Relaxed crystal structures

Er3ScS6 (P21/m), relaxed in r2SCAN+rVV10:
{"group": "P2_1/m", "cell": {"a": 10.695, "b": 3.818, "c": 11.039, "beta": 108.53}, "sites": [["Er", "2e", 0.0463, 0.25, 0.1964], ["Er", "2e", 0.4371, 0.25, 0.3342], ["Er", "2e", 0.6836, 0.25, 0.0078], ["Sc", "2e", 0.155, 0.25, 0.5824], ["S", "2e", 0.1109, 0.25, 0.9599], ["S", "2e", 0.3875, 0.25, 0.5606], ["S", "2e", 0.4798, 0.25, 0.1144], ["S", "2e", 0.7454, 0.25, 0.7757], ["S", "2e", 0.809, 0.25, 0.2605], ["S", "2e", 0.9196, 0.25, 0.5926]]}

PrY3S6 (P21/m), relaxed in r2SCAN+rVV10:
{"group": "P2_1/m", "cell": {"a": 11.057, "b": 3.986, "c": 11.344, "beta": 108.81}, "sites": [["Pr", "2e", 0.0497, 0.25, 0.1951], ["Y", "2e", 0.1614, 0.25, 0.5867], ["Y", "2e", 0.4416, 0.25, 0.3326], ["Y", "2e", 0.6803, 0.25, 0.002], ["S", "2e", 0.1182, 0.25, 0.9632], ["S", "2e", 0.3941, 0.25, 0.5576], ["S", "2e", 0.479, 0.25, 0.1121], ["S", "2e", 0.7349, 0.25, 0.772], ["S", "2e", 0.8036, 0.25, 0.2512], ["S", "2e", 0.9175, 0.25, 0.594]]}

Dy3GaS6 (Cmc21), relaxed in r2SCAN+rVV10:
{"group": "Cmc2_1", "cell": {"a": 10.631, "b": 13.175, "c": 6.417}, "sites": [["Dy", "4a", 0, 0.0979, 0], ["Dy", "8b", 0.1846, 0.4008, 0.0917], ["Ga", "4a", 0, 0.2989, 0.6268], ["S", "4a", 0, 0.2817, 0.2768], ["S", "4a", 0, 0.4597, 0.772], ["S", "8b", 0.1626, 0.0315, 0.2947], ["S", "8b", 0.166, 0.2331, 0.8059]]}

YSc3S6 (P21/m), relaxed in r2SCAN+rVV10:
{"group": "P2_1/m", "cell": {"a": 10.58, "b": 3.748, "c": 10.776, "beta": 109.46}, "sites": [["Y", "2e", 0.0491, 0.25, 0.1975], ["Sc", "2e", 0.161, 0.25, 0.5875], ["Sc", "2e", 0.4412, 0.25, 0.3349], ["Sc", "2e", 0.681, 0.25, 0.9999], ["S", "2e", 0.1184, 0.25, 0.9651], ["S", "2e", 0.3924, 0.25, 0.5587], ["S", "2e", 0.4763, 0.25, 0.1135], ["S", "2e", 0.7333, 0.25, 0.77], ["S", "2e", 0.7995, 0.25, 0.2506], ["S", "2e", 0.9193, 0.25, 0.5915]]}

BiSc3S6 (P21/m), relaxed in r2SCAN+rVV10:
{"group": "P2_1/m", "cell": {"a": 10.696, "b": 3.796, "c": 10.853, "beta": 109.65}, "sites": [["Bi", "2e", 0.0379, 0.25, 0.1924], ["Sc", "2e", 0.1607, 0.25, 0.5863], ["Sc", "2e", 0.4422, 0.25, 0.3372], ["Sc", "2e", 0.67, 0.25, 0.9959], ["S", "2e", 0.1228, 0.25, 0.97], ["S", "2e", 0.3906, 0.25, 0.5571], ["S", "2e", 0.4808, 0.25, 0.115], ["S", "2e", 0.7224, 0.25, 0.7713], ["S", "2e", 0.7975, 0.25, 0.247], ["S", "2e", 0.9189, 0.25, 0.5839]]}

In3SbS6 (P21/m), relaxed in r2SCAN+rVV10:
{"group": "P2_1/m", "cell": {"a": 10.666, "b": 3.864, "c": 12.474, "beta": 116.43}, "sites": [["In", "2e", 0.029, 0.25, 0.1328], ["In", "2e", 0.2206, 0.25, 0.7118], ["In", "2e", 0.6211, 0.25, 0.4693], ["Sb", "2e", 0.411, 0.25, 0.0914], ["S", "2e", 0.0139, 0.25, 0.7529], ["S", "2e", 0.3507, 0.25, 0.3915], ["S", "2e", 0.4741, 0.25, 0.7445], ["S", "2e", 0.6462, 0.25, 0.0892], ["S", "2e", 0.8345, 0.25, 0.4345], ["S", "2e", 0.8375, 0.25, 0.9185]]}

Bi3GeS6 (Cmc21), relaxed in r2SCAN+rVV10:
{"group": "Cmc2_1", "cell": {"a": 11.05, "b": 13.768, "c": 6.588}, "sites": [["Bi", "4a", 0, 0.098, 0], ["Bi", "8b", 0.19, 0.4015, 0.094], ["Ge", "4a", 0, 0.3004, 0.6249], ["S", "4a", 0, 0.2791, 0.2913], ["S", "4a", 0, 0.4537, 0.7445], ["S", "8b", 0.1601, 0.0279, 0.3006], ["S", "8b", 0.1632, 0.2347, 0.7843]]}

La3AsS6 (Cmc21), relaxed in r2SCAN+rVV10:
{"group": "Cmc2_1", "cell": {"a": 11.018, "b": 13.653, "c": 7.193}, "sites": [["La", "4a", 0, 0.1032, 0], ["La", "8b", 0.1878, 0.3979, 0.0653], ["As", "4a", 0, 0.3215, 0.6336], ["S", "4a", 0, 0.2793, 0.209], ["S", "4a", 0, 0.4722, 0.797], ["S", "8b", 0.1586, 0.2447, 0.7724], ["S", "8b", 0.162, 0.02, 0.2826]]}

La3BiS6 (R-3), relaxed in r2SCAN+rVV10:
{"group": "R-3", "cell": {"a": 12.003, "c": 14.14}, "sites": [["La", "18f", 0.047, 0.2688, 0.2035], ["Bi", "3a", 0, 0, 0], ["Bi", "3b", 0, 0, 0.5], ["S", "18f", 0.0225, 0.2125, 0.401], ["S", "18f", 0.031, 0.1912, 0.8759]]}

Ac3AlS6 (Cmc21), relaxed in r2SCAN+rVV10:
{"group": "Cmc2_1", "cell": {"a": 11.465, "b": 14.3, "c": 6.878}, "sites": [["Al", "4a", 0, 0.1946, 0], ["Ac", "4a", 0, 0.3936, 0.3905], ["Ac", "8b", 0.1863, 0.1032, 0.4506], ["S", "4a", 0, 0.0454, 0.1206], ["S", "4a", 0, 0.2145, 0.6742], ["S", "8b", 0.1559, 0.2586, 0.1504], ["S", "8b", 0.1597, 0.4816, 0.6723]]}

Y3ScS6 (P21/m), relaxed in r2SCAN+rVV10:
{"group": "P2_1/m", "cell": {"a": 10.77, "b": 3.859, "c": 11.132, "beta": 108.34}, "sites": [["Y", "2e", 0.0477, 0.25, 0.1979], ["Y", "2e", 0.4391, 0.25, 0.3343], ["Y", "2e", 0.6846, 0.25, 0.0088], ["Sc", "2e", 0.154, 0.25, 0.5823], ["S", "2e", 0.1109, 0.25, 0.9588], ["S", "2e", 0.3849, 0.25, 0.5593], ["S", "2e", 0.4799, 0.25, 0.1137], ["S", "2e", 0.7446, 0.25, 0.7749], ["S", "2e", 0.8097, 0.25, 0.2633], ["S", "2e", 0.9199, 0.25, 0.5911]]}
